Relaxed structures: C2/m CuAl(001) on Fm-3m MgO(100)

3 cells of CuAl(001) on 8 of MgO(100), with [130] along [001]; the film is strained by −0.8% and −2.9% in the plane and +1.5% along its normal. The learned potential PET-MAD placed the film on the substrate, for up to three pairs of terminations. DFT then relaxed up to 6 Å on each side of the interface, with the rest of the substrate held and the rest of the film rigid, and the same atoms of each slab alone.

The strained slab of C2/m CuAl(001) alone (45 Al and 45 Cu atoms), relaxed in r2SCAN+rVV10:
90
Lattice="5.9181 5.9181 0 -5.9181 5.9181 0 0 0 28.8" pbc="T T F"
Cu -2.247 4.953 6.574
Cu 2.27 4.953 6.6
Cu -3.648 6.926 6.6
Cu 3.671 6.926 6.574
Cu -2.247 8.899 6.574
Cu 2.27 8.898 6.6
Al -1.391 2.98 7.693
Al 1.44 2.98 7.728
Al -4.478 4.953 7.729
Al 4.527 4.953 7.693
Al -1.391 6.926 7.693
Al 1.441 6.926 7.729
Cu 0.014 1.008 7.871
Cu 0.014 4.953 7.871
Cu 0.014 8.898 7.87
Cu -2.136 4.953 9.145
Cu 3.782 6.925 9.145
Cu -2.137 8.898 9.144
Cu 2.145 4.953 9.197
Cu -3.773 6.926 9.197
Cu 2.145 8.899 9.197
Al 0.081 1.009 10.418
Al 0.081 4.955 10.418
Al 0.081 8.9 10.418
Al -1.881 2.979 10.623
Al 4.037 4.952 10.623
Al -1.881 6.924 10.623
Al 2.024 2.98 10.882
Al -3.894 4.953 10.882
Al 2.024 6.926 10.882
Cu -0.046 2.988 12.131
Cu -0.046 6.933 12.131
Cu -0.046 10.879 12.131
Cu -1.659 4.947 12.215
Cu 4.259 6.92 12.215
Cu -1.659 8.893 12.215
Al 0.636 1.007 13.486
Al -2.4 2.981 13.527
Cu 2.079 2.979 13.507
Cu -3.839 4.952 13.507
Al 0.636 4.953 13.486
Al 3.518 4.954 13.527
Al -2.4 6.927 13.527
Cu 2.079 6.925 13.507
Al 0.636 8.898 13.486
Cu -0.103 2.986 14.797
Cu -0.103 6.932 14.797
Cu -0.103 10.877 14.797
Cu -1.717 4.945 14.882
Cu 4.201 6.918 14.882
Cu -1.717 8.89 14.882
Al 2.122 2.994 16.118
Al -3.796 4.967 16.118
Al 2.122 6.939 16.118
Al 0.14 1.008 16.355
Al 0.14 4.954 16.355
Al 0.14 8.899 16.355
Al -1.838 2.967 16.589
Al 4.08 4.939 16.589
Al -1.838 6.912 16.589
Cu 2 4.957 17.821
Cu -3.918 6.929 17.821
Cu 2 8.902 17.821
Cu 0.397 2.981 17.87
Cu 0.397 6.926 17.87
Cu 0.397 10.872 17.87
Cu -1.775 2.981 19.136
Cu 4.143 4.954 19.136
Cu -1.775 6.926 19.136
Al -0.335 1.009 19.214
Al 2.698 2.983 19.184
Al -3.22 4.956 19.184
Al -0.335 4.955 19.214
Al 2.698 6.928 19.184
Al -0.335 8.9 19.214
Cu 0.372 2.982 20.536
Cu 1.969 4.955 20.488
Cu -3.949 6.927 20.488
Cu 0.372 6.927 20.536
Cu 1.969 8.9 20.488
Cu 0.372 10.872 20.536
Al -1.797 2.98 21.709
Al 4.121 4.953 21.709
Al -1.797 6.925 21.709
Al 0.118 1.008 22.171
Al 2.244 2.982 22.168
Al -3.674 4.954 22.168
Al 0.118 4.954 22.171
Al 2.244 6.927 22.168
Al 0.118 8.899 22.171
